Relaxed point defects in NaPN2 (I-42d)

Each is one defect in a periodic cell, named by the atoms that it adds and removes. Nearby atoms may have rearranged, and its site needn't be the most stable one. Unless it was free, the lattice is the bulk crystal's, which may come from another functional.

One N vacancy (N31Na16P16, charge +3), loosely relaxed in r2SCAN+rVV10:
63
Lattice="4.9529 4.9529 -6.9474 4.9529 4.9529 6.9474 4.9529 -4.9529 -6.9474" pbc="T T T"
N 8.602 0.659 -11.287
P 9.846 0.031 -10.475
N 10.546 1.175 -9.583
Na 7.466 0.109 -8.984
P 9.922 2.427 -8.71
N 8.68 1.785 -7.849
N 6.244 3.123 -7.83
N 11.148 3.052 -7.844
N 6.04 -1.998 -7.512
P 7.555 -2.1 -7.176
P 7.441 2.403 -7.016
Na 4.918 0.026 -6.878
N 8.126 -1.182 -6.051
N 6.809 1.237 -6.083
N 8.13 3.657 -6.115
N 12.968 3.742 -6.079
Na 4.921 2.45 -5.283
Na 4.935 -2.439 -5.198
Na 9.97 2.458 -5.246
P 12.327 4.967 -5.227
P 7.441 0.073 -5.149
P 7.558 4.575 -4.992
N 6.042 4.479 -4.656
N 3.758 0.579 -4.367
N 6.244 -0.649 -4.336
N 8.68 0.689 -4.314
N 11.122 4.33 -4.305
N 8.579 5.514 -4.254
P 4.969 -0.057 -3.487
P 9.922 0.048 -3.454
P 9.945 4.966 -3.403
Na 7.445 7.438 -3.286
Na 7.462 2.365 -3.183
N 4.373 3.645 -2.758
N 10.523 6.269 -2.656
N 4.345 -1.306 -2.645
N 5.567 1.156 -2.562
N 10.546 1.3 -2.581
N 9.322 3.78 -2.467
Na 2.489 -0.01 -1.932
P 4.993 2.462 -1.816
Na 7.419 -0.056 -1.666
P 9.844 2.446 -1.692
P 9.922 7.483 -1.732
Na 7.439 4.991 -1.557
N 3.623 1.917 -0.969
N 8.601 1.817 -0.879
N 6.168 3.1 -0.914
N 8.711 6.848 -0.851
Na 4.942 0.004 -0.142
P 7.373 2.462 0.007
Na 5.018 4.973 0.031
P 7.441 7.436 -0.002
Na 9.889 9.865 -0.018
N 6.718 1.238 0.864
N 8.013 3.688 0.86
N 6.846 6.192 0.866
P 7.439 4.945 1.731
Na 4.942 2.471 1.87
N 6.194 4.376 2.625
Na 7.441 7.39 3.284
Na 7.423 2.532 3.398
N 4.345 3.78 4.376

One N vacancy (N31Na16P16, charge -3), loosely relaxed in r2SCAN+rVV10:
63
Lattice="4.9529 4.9529 -6.9474 4.9529 4.9529 6.9474 4.9529 -4.9529 -6.9474" pbc="T T T"
N 8.728 0.592 -11.275
Na 7.446 -2.444 -10.225
N 10.516 1.233 -9.469
P 9.886 2.493 -8.658
Na 7.444 0.056 -8.553
N 6.194 -1.69 -8.082
N 8.636 1.879 -7.828
N 6.188 3.081 -7.828
N 11.127 3.132 -7.781
Na 9.934 0.036 -7.064
P 7.181 -2.594 -6.959
P 7.426 2.486 -6.884
Na 9.817 4.917 -6.702
N 8.06 -1.083 -6.255
N 6.721 1.245 -6.078
N 13.065 3.72 -6.133
N 8.058 3.574 -5.918
P 7.432 -0.004 -5.286
Na 5.069 -2.54 -5.168
Na 4.955 2.502 -5.18
P 12.446 4.938 -5.213
P 7.193 5.045 -5.208
Na 9.932 2.438 -5.103
N 8.715 5.613 -4.452
N 11.208 4.311 -4.372
N 6.187 -0.601 -4.343
N 8.634 0.603 -4.329
N 3.69 0.655 -4.307
N 6.198 4.166 -4.076
Na 7.442 2.416 -3.59
P 9.898 4.96 -3.568
P 4.967 0.021 -3.468
P 9.886 -0.016 -3.508
P 4.964 4.9 -3.37
N 9.229 3.682 -2.774
N 10.518 1.241 -2.697
N 4.328 -1.231 -2.614
N 5.581 1.263 -2.598
N 10.539 6.16 -2.615
N 4.274 3.741 -2.445
Na 7.445 4.919 -1.942
P 9.919 2.525 -1.845
P 9.922 7.407 -1.754
Na 7.425 0.017 -1.723
Na 2.495 0.023 -1.645
P 4.94 2.463 -1.645
N 8.726 1.883 -0.89
N 8.644 6.775 -0.915
N 3.759 1.81 -0.759
N 6.253 3.114 -0.845
Na 0.115 0.06 -0.06
P 7.492 2.491 -0.004
Na 9.913 4.93 -0.039
P 7.438 7.429 -0.019
N 6.881 1.239 0.868
N 8.113 3.711 0.911
N 6.816 6.192 0.862
Na 4.856 2.512 1.485
P 7.437 4.954 1.744
N 6.172 4.299 2.557
Na 2.496 2.454 3.362
Na 7.42 2.46 3.447
N 4.328 3.703 4.337

One N vacancy (N31Na16P16, charge +1), loosely relaxed in r2SCAN+rVV10:
63
Lattice="4.9529 4.9529 -6.9474 4.9529 4.9529 6.9474 4.9529 -4.9529 -6.9474" pbc="T T T"
N 8.62 0.665 -11.3
P 9.873 0.039 -10.474
Na 7.428 2.478 -10.407
N 10.534 1.225 -9.577
Na 7.429 -0.061 -8.661
P 9.917 2.465 -8.701
N 8.68 1.834 -7.832
N 6.215 3.121 -7.815
N 11.16 3.086 -7.841
N 6.107 -1.99 -7.617
P 7.448 2.47 -6.97
Na 4.945 0.002 -6.923
P 12.387 2.485 -6.942
N 8.095 -1.252 -6.057
N 6.823 1.238 -6.083
N 8.097 3.729 -6.108
N 12.984 3.729 -6.067
Na 4.942 -2.45 -5.235
P 7.447 0.007 -5.195
Na 4.948 2.475 -5.24
Na 9.921 2.478 -5.237
P 7.488 4.973 -5.248
P 12.342 4.967 -5.216
N 6.108 4.464 -4.545
N 6.215 -0.648 -4.351
N 3.737 0.605 -4.372
N 8.679 0.641 -4.331
N 11.124 4.325 -4.326
N 8.642 5.582 -4.29
P 4.967 -0.017 -3.497
Na 7.428 2.539 -3.506
P 9.918 4.953 -3.431
Na 7.444 7.442 -3.346
N 4.358 3.689 -2.705
N 4.342 -1.252 -2.625
N 5.587 1.226 -2.63
N 10.536 1.25 -2.586
N 10.544 6.2 -2.587
N 9.313 3.738 -2.514
Na 2.49 -0.015 -1.869
Na 7.427 -0.003 -1.767
P 4.963 2.474 -1.786
P 9.873 2.436 -1.69
Na 7.433 4.97 -1.652
P 9.92 7.443 -1.724
N 3.689 1.843 -0.926
N 8.618 1.81 -0.867
N 6.17 3.105 -0.895
N 8.689 6.824 -0.846
Na 4.967 -0.001 -0.097
P 2.536 2.455 0.031
P 7.388 2.463 -0.004
Na 4.969 4.95 0.02
Na 9.896 9.875 0.01
N 8.03 3.702 0.847
N 6.741 1.238 0.864
N 6.811 6.192 0.867
P 7.433 4.945 1.724
Na 4.964 2.475 1.823
N 6.205 4.343 2.623
Na 7.43 7.413 3.38
P 4.964 4.964 3.485
N 4.343 3.726 4.354

One N vacancy (N31Na16P16, charge -1), loosely relaxed in r2SCAN+rVV10:
63
Lattice="4.9529 4.9529 -6.9474 4.9529 4.9529 6.9474 4.9529 -4.9529 -6.9474" pbc="T T T"
N 8.723 0.575 -11.302
Na 7.427 -2.446 -10.319
N 10.539 1.232 -9.555
Na 7.423 0.063 -8.751
P 9.89 2.462 -8.693
N 6.237 -1.703 -8.038
N 8.641 1.821 -7.868
N 6.203 3.085 -7.839
N 11.121 3.098 -7.81
P 7.332 -2.333 -6.901
P 7.43 2.427 -6.947
Na 9.858 4.93 -6.808
N 8.109 -1.03 -6.189
N 6.729 1.241 -6.08
N 13.036 3.715 -6.126
N 8.107 3.515 -5.982
P 7.328 4.811 -5.261
Na 5.031 -2.515 -5.19
P 7.433 0.053 -5.219
Na 4.942 2.481 -5.185
P 12.416 4.937 -5.225
Na 9.949 2.438 -5.124
N 8.638 5.574 -4.456
N 11.158 4.333 -4.38
N 6.205 -0.609 -4.329
N 3.701 0.642 -4.312
N 8.645 0.658 -4.298
N 6.24 4.174 -4.122
P 9.869 4.969 -3.56
P 4.952 -0.002 -3.46
P 9.891 0.012 -3.473
Na 7.424 2.409 -3.403
P 4.976 4.885 -3.419
N 9.24 3.71 -2.713
N 10.499 6.208 -2.673
N 4.319 -1.262 -2.63
N 10.539 1.24 -2.608
N 5.543 1.217 -2.543
N 4.285 3.715 -2.508
Na 7.429 4.917 -1.852
P 9.928 2.54 -1.798
P 9.904 7.429 -1.761
Na 2.509 0.014 -1.721
Na 7.424 0.006 -1.684
P 4.914 2.458 -1.657
N 8.721 1.898 -0.865
N 8.652 6.786 -0.91
N 3.685 1.852 -0.761
N 6.204 3.095 -0.837
Na 4.997 4.996 -0.101
Na 0.084 0.038 -0.03
P 7.464 2.491 0.007
Na 9.893 4.948 -0.028
P 7.429 7.423 -0.023
N 6.857 1.239 0.866
N 8.081 3.716 0.904
N 6.817 6.192 0.863
Na 4.903 2.502 1.593
P 7.429 4.96 1.75
N 6.17 4.33 2.591
Na 2.507 2.46 3.447
Na 7.423 2.465 3.41
N 4.318 3.734 4.354

One N vacancy (N31Na16P16, charge +2, atomic moments summing to 0.5 μB), loosely relaxed in r2SCAN+rVV10:
63
Lattice="4.9529 4.9529 -6.9474 4.9529 4.9529 6.9474 4.9529 -4.9529 -6.9474" pbc="T T T"
N 8.604 0.666 -11.293
P 9.85 0.038 -10.476
N 10.538 1.202 -9.586
Na 7.442 -0.006 -8.786
P 9.921 2.446 -8.708
N 8.682 1.81 -7.841
N 6.232 3.124 -7.822
N 11.158 3.066 -7.846
N 6.066 -1.976 -7.576
P 7.518 -2.326 -7.025
P 7.448 2.437 -6.992
Na 4.928 0.018 -6.901
N 8.122 -1.21 -6.06
N 6.819 1.237 -6.082
N 8.122 3.685 -6.107
N 12.974 3.737 -6.069
Na 4.93 2.459 -5.263
Na 4.938 -2.446 -5.226
P 7.448 0.037 -5.173
Na 9.951 2.469 -5.248
P 12.328 4.968 -5.22
P 7.521 4.8 -5.14
N 6.067 4.453 -4.59
N 3.752 0.59 -4.374
N 6.232 -0.65 -4.345
N 8.683 0.665 -4.324
N 11.12 4.324 -4.312
N 8.61 5.547 -4.251
P 4.971 -0.035 -3.493
P 9.921 0.029 -3.457
Na 7.441 2.481 -3.378
P 9.934 4.956 -3.409
Na 7.44 7.438 -3.322
N 4.365 3.665 -2.74
N 4.347 -1.273 -2.63
N 5.587 1.197 -2.605
N 10.539 1.273 -2.579
N 10.541 6.23 -2.614
N 9.317 3.763 -2.479
Na 2.49 -0.014 -1.899
P 4.981 2.471 -1.809
Na 7.427 -0.027 -1.731
P 9.85 2.438 -1.691
P 9.924 7.462 -1.727
Na 7.434 4.988 -1.603
N 3.655 1.88 -0.967
N 8.604 1.81 -0.873
N 6.166 3.105 -0.907
N 8.704 6.839 -0.845
Na 4.954 0.004 -0.145
P 7.375 2.461 0.001
Na 4.998 4.963 0.031
P 7.439 7.439 0.003
Na 9.894 9.87 0.001
N 6.721 1.238 0.863
N 8.019 3.693 0.851
N 6.83 6.192 0.865
P 7.438 4.944 1.726
Na 4.955 2.47 1.872
N 6.204 4.362 2.628
Na 7.433 7.394 3.333
Na 7.427 2.503 3.463
N 4.346 3.747 4.359

One N vacancy (N31Na16P16, charge -2, atomic moments summing to 0.3 μB), loosely relaxed in r2SCAN+rVV10:
63
Lattice="4.9529 4.9529 -6.9474 4.9529 4.9529 6.9474 4.9529 -4.9529 -6.9474" pbc="T T T"
N 8.731 0.581 -11.286
Na 7.438 -2.441 -10.279
N 10.522 1.228 -9.495
Na 7.44 0.077 -8.673
P 9.886 2.478 -8.665
N 6.227 -1.689 -8.087
N 8.643 1.858 -7.823
N 6.191 3.082 -7.834
N 11.124 3.117 -7.789
Na 9.935 0.033 -7.043
P 7.256 -2.453 -6.94
P 7.42 2.465 -6.907
Na 9.829 4.927 -6.76
N 8.064 -1.082 -6.225
N 6.724 1.24 -6.081
N 13.055 3.715 -6.127
N 8.061 3.564 -5.943
P 7.422 0.014 -5.258
Na 5.067 -2.54 -5.189
Na 4.952 2.488 -5.175
P 7.252 4.931 -5.223
P 12.435 4.937 -5.218
Na 9.933 2.445 -5.128
N 8.675 5.593 -4.452
N 11.184 4.324 -4.378
N 6.192 -0.606 -4.334
N 3.695 0.645 -4.303
N 8.644 0.62 -4.34
N 6.225 4.161 -4.077
P 9.884 4.966 -3.565
P 4.958 0.007 -3.457
P 9.888 -0.002 -3.501
Na 7.436 2.4 -3.485
P 4.971 4.89 -3.385
N 10.525 1.246 -2.668
N 9.23 3.697 -2.75
N 10.522 6.188 -2.65
N 4.321 -1.249 -2.615
N 5.567 1.237 -2.566
N 4.277 3.728 -2.469
Na 7.439 4.919 -1.887
P 9.926 2.537 -1.833
P 9.912 7.42 -1.764
Na 2.495 0.022 -1.676
Na 7.428 0.007 -1.689
P 4.931 2.461 -1.652
N 8.73 1.894 -0.88
N 8.647 6.784 -0.917
N 3.723 1.835 -0.762
N 6.232 3.104 -0.84
Na 0.106 0.058 -0.036
P 7.483 2.492 0.001
Na 9.907 4.938 -0.049
P 7.436 7.426 -0.02
N 6.876 1.238 0.865
N 8.104 3.715 0.907
N 6.82 6.191 0.864
Na 4.878 2.501 1.545
P 7.436 4.956 1.747
N 6.171 4.312 2.568
Na 2.493 2.451 3.408
Na 7.427 2.466 3.413
N 4.322 3.722 4.34

One P vacancy (N32Na16P15, charge -5), loosely relaxed in r2SCAN+rVV10:
63
Lattice="4.9529 4.9529 -6.9474 4.9529 4.9529 6.9474 4.9529 -4.9529 -6.9474" pbc="T T T"
Na 9.907 0.003 -13.335
N 8.385 0.806 -11.325
Na 7.435 2.543 -10.239
N 10.706 1.519 -9.519
Na 7.695 0.088 -9.22
P 9.969 2.527 -8.665
N 6.278 -1.845 -7.858
N 8.609 1.853 -7.883
N 6.122 3.124 -7.833
N 11.026 3.174 -7.533
P 7.423 2.521 -7.001
Na 4.954 0.001 -6.948
P 12.339 2.473 -6.895
Na 9.907 4.953 -6.94
N 8.125 3.834 -6.362
N 8.075 -1.17 -6.064
N 6.8 1.326 -6.037
N 13.007 3.661 -6.011
Na 9.833 2.464 -5.409
P 7.422 0.059 -5.217
P 7.479 4.888 -5.228
P 12.331 5.02 -5.23
Na 5.04 -2.733 -4.676
Na 4.865 2.734 -4.679
N 6.182 -0.599 -4.368
N 3.725 0.599 -4.368
N 6.471 4.148 -4.378
N 11.051 4.292 -4.427
N 8.758 5.615 -4.421
N 8.669 0.669 -4.319
Na 12.316 2.484 -3.66
P 9.906 4.953 -3.506
P 4.953 0 -3.442
Na 7.42 2.411 -3.293
N 10.576 1.237 -2.631
N 4.149 3.427 -2.574
N 9.308 3.722 -2.583
N 10.507 6.181 -2.579
N 4.293 -1.147 -2.524
N 5.613 1.145 -2.522
Na 7.17 4.866 -2.273
P 4.889 2.424 -1.717
P 9.966 2.483 -1.732
P 9.847 7.421 -1.732
Na 7.443 -0.07 -1.54
Na 2.465 0.071 -1.541
N 8.735 1.83 -0.888
N 6.248 3.104 -0.937
N 8.58 6.799 -0.912
N 3.832 1.779 -0.585
Na 4.953 4.954 -0.55
P 7.435 2.437 -0.055
P 2.519 2.483 0.052
N 6.734 1.125 0.585
N 1.854 1.297 0.94
N 8.061 3.632 0.907
N 6.785 6.127 0.887
Na 5.022 2.489 1.54
P 7.438 4.895 1.73
N 6.19 4.285 2.628
Na 2.541 2.469 3.293
P 4.953 4.954 3.472
N 4.286 3.715 4.315

One interstitial N atom (N33Na16P16, charge +1), loosely relaxed in r2SCAN+rVV10:
65
Lattice="4.9529 4.9529 -6.9474 4.9529 4.9529 6.9474 4.9529 -4.9529 -6.9474" pbc="T T T"
N 8.73 0.565 -11.308
N 10.568 1.175 -9.552
Na 7.437 0.093 -8.892
P 9.91 2.441 -8.73
N 6.207 -1.722 -7.909
N 8.655 1.821 -7.89
N 6.232 3.09 -7.862
N 11.13 3.079 -7.849
P 7.506 -2.084 -7.077
P 7.438 2.417 -6.998
Na 4.952 0.03 -6.915
Na 9.905 4.95 -6.892
N 8.176 -0.911 -6.246
N 6.758 1.297 -6.059
N 13.012 3.733 -6.14
N 8.144 3.548 -6.042
Na 4.911 2.475 -5.266
P 7.461 0.126 -5.204
Na 9.976 2.433 -5.162
P 12.412 4.942 -5.231
Na 4.878 -2.439 -5.061
P 7.48 4.598 -5.051
N 6.249 -0.592 -4.365
N 3.737 0.62 -4.354
N 8.649 5.468 -4.355
N 8.666 0.693 -4.272
N 11.183 4.324 -4.342
N 6.218 4.13 -4.205
P 4.969 -0.022 -3.494
P 9.924 0.026 -3.469
P 9.924 4.929 -3.492
P 4.967 4.884 -3.438
Na 7.454 7.406 -3.42
Na 7.423 2.36 -3.218
N 4.345 -1.31 -2.706
N 10.51 6.209 -2.672
N 10.579 1.244 -2.581
N 4.297 3.685 -2.573
N 9.286 3.69 -2.645
N 5.528 1.169 -2.525
P 9.929 2.495 -1.762
P 9.922 7.434 -1.768
Na 2.538 0.019 -1.737
Na 7.41 -0.027 -1.722
P 4.955 2.461 -1.718
Na 7.495 4.939 -1.739
N 8.714 1.876 -0.857
N 6.229 3.074 -0.903
N 8.681 6.814 -0.899
N 3.705 1.934 -0.794
Na 9.836 -0.057 -0.243
Na 5.084 5.011 -0.164
P 7.454 2.483 0.007
P 7.434 7.432 -0.035
N 1.896 0.713 0.731
N 6.836 1.255 0.891
N 8.067 3.725 0.862
N 6.837 6.204 0.854
N 2.091 1.886 1.163
Na 4.891 2.498 1.697
P 7.441 4.964 1.724
N 6.184 4.358 2.578
Na 7.394 2.487 3.402
Na 7.451 7.407 3.441
N 4.342 3.741 4.346

One interstitial N atom (N33Na16P16, charge +3), loosely relaxed in r2SCAN+rVV10:
65
Lattice="4.9529 4.9529 -6.9474 4.9529 4.9529 6.9474 4.9529 -4.9529 -6.9474" pbc="T T T"
N 8.647 0.553 -11.317
N 10.531 1.202 -9.63
Na 7.354 0.024 -8.831
P 9.89 2.363 -8.716
N 8.646 1.79 -7.868
N 11.077 3.111 -7.898
N 6.261 -1.859 -7.802
N 6.162 3.066 -7.847
P 12.353 2.467 -7.057
P 7.405 2.431 -7.021
Na 9.872 -0.013 -6.894
P 7.365 -2.519 -6.845
Na 9.894 4.949 -6.768
N 6.803 1.112 -6.21
N 12.948 3.695 -6.158
N 8.021 3.627 -6.1
N 7.746 -1.424 -5.681
Na 4.937 2.445 -5.453
Na 9.999 2.512 -5.424
Na 4.943 -2.572 -5.282
P 7.569 0.083 -5.263
P 12.36 4.936 -5.26
P 7.373 4.871 -5.244
N 8.825 0.701 -4.532
N 3.641 0.683 -4.387
N 6.138 4.219 -4.374
N 11.097 4.341 -4.421
N 8.59 5.495 -4.364
N 6.335 0.051 -3.902
Na 7.818 2.697 -3.71
Na 12.37 2.546 -3.539
P 4.936 4.906 -3.518
P 9.889 4.968 -3.516
P 4.587 -0.083 -3.432
Na 7.464 7.413 -3.422
N 6.483 1.052 -3.066
N 4.246 -1.405 -2.745
N 10.585 1.288 -2.66
N 10.497 6.272 -2.75
N 4.304 3.719 -2.552
N 9.373 3.79 -2.52
N 5.337 1.165 -2.443
Na 7.428 4.957 -1.834
P 9.891 7.477 -1.841
P 9.973 2.497 -1.741
P 4.921 2.652 -1.551
Na 2.391 0.041 -1.54
Na 7.615 -0.069 -1.383
N 8.628 6.852 -1.008
N 8.756 1.865 -0.852
N 6.293 3.123 -0.921
N 3.798 1.963 -0.648
Na 9.872 4.961 -0.268
P 7.513 2.485 -0.011
Na 9.892 9.847 0.009
N 6.805 6.158 0.73
N 1.799 1.11 0.788
N 6.837 1.258 0.823
N 8.12 3.73 0.862
P 7.375 4.949 1.626
Na 4.922 2.44 1.811
N 6.2 4.332 2.533
Na 7.374 2.432 3.298
P 5.017 5.01 3.424
N 4.332 3.812 4.287

One interstitial N atom (N33Na16P16, charge -1), loosely relaxed in r2SCAN+rVV10:
65
Lattice="4.9529 4.9529 -6.9474 4.9529 4.9529 6.9474 4.9529 -4.9529 -6.9474" pbc="T T T"
N 8.693 0.567 -11.305
Na 7.392 -2.362 -10.181
N 10.57 1.187 -9.587
P 9.953 2.476 -8.778
Na 7.43 0.048 -8.697
N 8.688 1.894 -7.919
N 11.182 3.098 -7.904
N 6.224 -1.831 -7.833
N 6.206 3.12 -7.833
Na 9.862 -0.009 -7.145
Na 4.999 -4.901 -6.972
P 7.474 2.488 -7.004
Na 4.917 -0.007 -6.835
N 8.129 -1.195 -6.166
N 6.893 1.219 -6.16
N 8.096 3.738 -6.138
N 12.977 3.659 -6.104
Na 5.042 2.596 -5.487
Na 9.97 2.483 -5.269
P 7.543 0.024 -5.246
P 12.391 4.9 -5.214
P 7.462 4.958 -5.242
Na 4.985 -2.395 -5.096
N 4.41 0.679 -4.644
N 8.686 0.753 -4.356
N 6.224 4.299 -4.4
N 8.694 5.563 -4.36
N 11.162 4.298 -4.316
N 6.514 -0.685 -4.233
N 3.049 0.662 -4.061
P 5.247 -0.01 -3.492
P 9.834 0.024 -3.472
P 4.995 4.901 -3.502
P 9.923 4.957 -3.476
Na 7.409 2.485 -3.439
Na 7.515 7.357 -3.381
N 4.456 -1.263 -2.752
N 10.555 6.233 -2.66
N 10.49 1.217 -2.557
N 4.409 3.658 -2.612
N 9.287 3.736 -2.581
N 5.711 1.125 -2.388
Na 2.555 -0.008 -1.869
P 9.916 7.449 -1.76
P 5.015 2.42 -1.707
P 9.909 2.486 -1.714
Na 7.524 -0.011 -1.573
Na 7.439 4.924 -1.643
N 3.732 1.832 -0.868
N 8.697 6.784 -0.903
N 8.693 1.895 -0.802
N 6.199 3.097 -0.808
Na 4.992 -0.029 -0.125
P 7.416 7.373 -0.06
P 2.512 2.497 -0.011
P 7.431 2.476 0.063
N 6.723 6.079 0.624
N 6.816 1.185 0.87
N 1.875 1.282 0.891
N 7.978 3.686 0.983
Na 4.918 2.401 1.599
P 7.178 4.934 1.722
N 5.905 4.266 2.459
Na 7.444 2.565 3.338
N 4.299 3.756 4.395

One interstitial N atom (N33Na16P16, charge -3), loosely relaxed in r2SCAN+rVV10:
65
Lattice="4.9529 4.9529 -6.9474 4.9529 4.9529 6.9474 4.9529 -4.9529 -6.9474" pbc="T T T"
N 8.703 0.605 -11.331
N 10.618 1.249 -9.585
P 9.921 2.49 -8.784
Na 7.392 0.037 -8.589
N 6.213 3.135 -7.867
N 6.102 -1.792 -7.792
N 8.717 1.878 -7.81
N 11.153 3.042 -7.835
P 7.399 -2.399 -6.973
P 7.473 2.509 -6.994
Na 4.991 -4.889 -6.922
Na 4.93 -0.014 -6.733
Na 9.944 4.875 -6.677
N 8.01 -1.167 -6.06
N 6.84 1.277 -6.149
N 12.988 3.684 -6.11
N 8.031 3.764 -6.101
Na 5.011 2.578 -5.571
Na 9.92 2.419 -5.263
P 7.407 0.075 -5.192
P 12.418 4.936 -5.218
P 7.398 5.008 -5.218
Na 4.924 -2.375 -5
N 11.155 4.306 -4.358
N 6.188 4.389 -4.369
N 8.698 5.606 -4.382
N 6.19 -0.491 -4.319
N 3.557 0.456 -4.297
N 8.649 0.693 -4.307
Na 7.415 -2.411 -3.592
P 9.89 0.004 -3.501
N 5.187 1.952 -3.526
Na 2.724 2.5 -3.51
Na 7.372 2.536 -3.502
P 9.914 4.949 -3.501
P 4.958 4.948 -3.411
P 4.98 0.22 -3.338
N 4.335 -1.429 -2.847
N 9.268 3.699 -2.663
N 10.586 1.234 -2.639
N 10.543 6.189 -2.628
N 4.333 3.93 -2.376
P 4.991 2.27 -1.926
Na 2.702 0.001 -1.781
N 5.299 0.558 -1.76
P 9.911 2.467 -1.771
P 9.916 7.434 -1.761
Na 7.427 -0.077 -1.675
Na 7.432 4.925 -1.707
N 6.237 2.989 -0.986
N 8.687 1.79 -0.929
N 3.614 1.984 -0.904
N 8.712 6.782 -0.857
Na 4.943 4.852 -0.238
P 7.426 2.418 -0.077
P 7.403 7.381 -0.031
N 8.013 3.659 0.803
N 6.781 6.112 0.791
N 6.841 1.216 0.877
N 1.829 1.333 0.911
Na 4.915 2.471 1.461
P 7.381 4.876 1.719
N 6.056 4.263 2.493
Na 7.388 2.462 3.339
N 4.307 3.722 4.346

One interstitial N atom (N33Na16P16, charge +2, atomic moments summing to 0.7 μB), loosely relaxed in r2SCAN+rVV10:
65
Lattice="4.9529 4.9529 -6.9474 4.9529 4.9529 6.9474 4.9529 -4.9529 -6.9474" pbc="T T T"
N 8.636 0.557 -11.308
N 10.526 1.204 -9.627
Na 7.372 0.023 -8.831
P 9.877 2.379 -8.725
N 8.647 1.785 -7.855
N 6.164 3.075 -7.859
N 11.072 3.085 -7.873
N 6.249 -1.837 -7.83
P 7.4 2.435 -7.02
P 12.356 2.461 -7.039
P 7.353 -2.499 -6.867
Na 9.865 -0.027 -6.869
Na 9.894 4.963 -6.84
N 6.787 1.153 -6.178
N 12.96 3.696 -6.151
N 8.019 3.653 -6.116
N 7.756 -1.398 -5.729
Na 4.943 2.437 -5.371
Na 9.991 2.511 -5.448
Na 4.93 -2.574 -5.261
P 7.369 4.896 -5.254
P 12.356 4.932 -5.256
P 7.516 0.086 -5.222
N 8.826 0.697 -4.55
N 3.674 0.651 -4.368
N 6.134 4.248 -4.391
N 11.09 4.329 -4.421
N 8.592 5.519 -4.373
N 6.395 -0.041 -3.862
Na 7.807 2.72 -3.772
P 9.956 0.056 -3.537
Na 12.373 2.527 -3.54
P 4.932 4.904 -3.514
P 9.881 4.968 -3.523
Na 7.448 -2.449 -3.438
P 4.693 -0.064 -3.411
N 6.595 1.088 -3.046
N 4.245 -1.398 -2.749
N 10.566 1.289 -2.665
N 10.497 6.263 -2.743
N 4.311 3.705 -2.568
N 9.344 3.789 -2.534
N 5.36 1.124 -2.377
Na 7.407 4.955 -1.825
P 9.886 7.473 -1.836
P 9.955 2.5 -1.745
Na 2.401 0.036 -1.591
P 4.92 2.596 -1.587
Na 7.588 -0.079 -1.405
N 8.622 6.846 -1.006
N 6.27 3.12 -0.91
N 8.756 1.863 -0.838
N 3.767 1.958 -0.67
Na 9.868 4.967 -0.252
P 7.497 2.48 -0.017
Na 9.889 9.846 0.007
N 1.785 1.132 0.782
N 6.83 1.252 0.83
N 6.822 6.154 0.759
N 8.118 3.715 0.865
P 7.406 4.942 1.655
Na 4.914 2.443 1.786
N 6.207 4.329 2.543
Na 7.374 2.438 3.309
N 4.336 3.805 4.286

One interstitial N atom (N33Na16P16, charge -2, atomic moments summing to 0.7 μB), loosely relaxed in r2SCAN+rVV10:
65
Lattice="4.9529 4.9529 -6.9474 4.9529 4.9529 6.9474 4.9529 -4.9529 -6.9474" pbc="T T T"
Na 9.932 0.044 -13.831
N 8.668 0.607 -11.316
P 9.894 0.003 -10.386
N 10.579 1.254 -9.588
P 9.896 2.49 -8.766
Na 7.388 0.04 -8.62
N 6.18 3.132 -7.85
N 6.141 -1.809 -7.822
N 8.671 1.878 -7.842
N 11.114 3.058 -7.816
P 7.416 -2.429 -6.99
P 12.343 2.444 -6.974
P 7.437 2.497 -6.993
Na 4.928 -0.024 -6.833
Na 9.895 4.945 -6.766
N 6.822 1.246 -6.159
N 8.035 -1.198 -6.095
N 8.026 3.74 -6.098
N 12.978 3.695 -6.105
Na 4.95 2.486 -5.48
Na 9.926 2.445 -5.3
P 7.422 0.043 -5.222
P 12.386 4.942 -5.217
P 7.393 4.988 -5.226
Na 4.932 -2.406 -5.039
N 8.674 0.67 -4.359
N 11.132 4.308 -4.358
N 6.158 4.378 -4.388
N 8.673 5.591 -4.373
N 6.207 -0.546 -4.346
N 3.625 0.562 -4.325
Na 7.42 -2.434 -3.56
Na 7.485 2.554 -3.565
P 9.897 0.008 -3.505
P 9.898 4.95 -3.492
P 4.997 0.136 -3.386
N 5.387 1.895 -3.424
Na 2.608 2.506 -3.446
N 4.313 -1.379 -2.809
N 10.557 1.241 -2.636
N 9.264 3.715 -2.628
N 10.526 6.193 -2.627
N 4.318 3.886 -2.427
N 5.455 0.611 -1.857
P 5.001 2.356 -1.876
Na 2.585 -0.012 -1.82
P 9.905 2.473 -1.759
P 9.898 7.438 -1.766
Na 7.417 4.937 -1.72
Na 7.52 -0.095 -1.625
N 8.688 1.813 -0.895
N 3.645 1.912 -0.926
N 6.227 3.038 -0.933
N 8.676 6.799 -0.877
Na 4.937 4.89 -0.214
P 7.428 2.441 -0.043
N 8.033 3.678 0.84
N 6.787 6.131 0.812
N 6.819 1.232 0.884
N 1.842 1.302 0.877
Na 4.93 2.493 1.572
P 7.407 4.907 1.73
N 6.125 4.286 2.551
Na 7.39 2.448 3.37
N 4.309 3.718 4.317
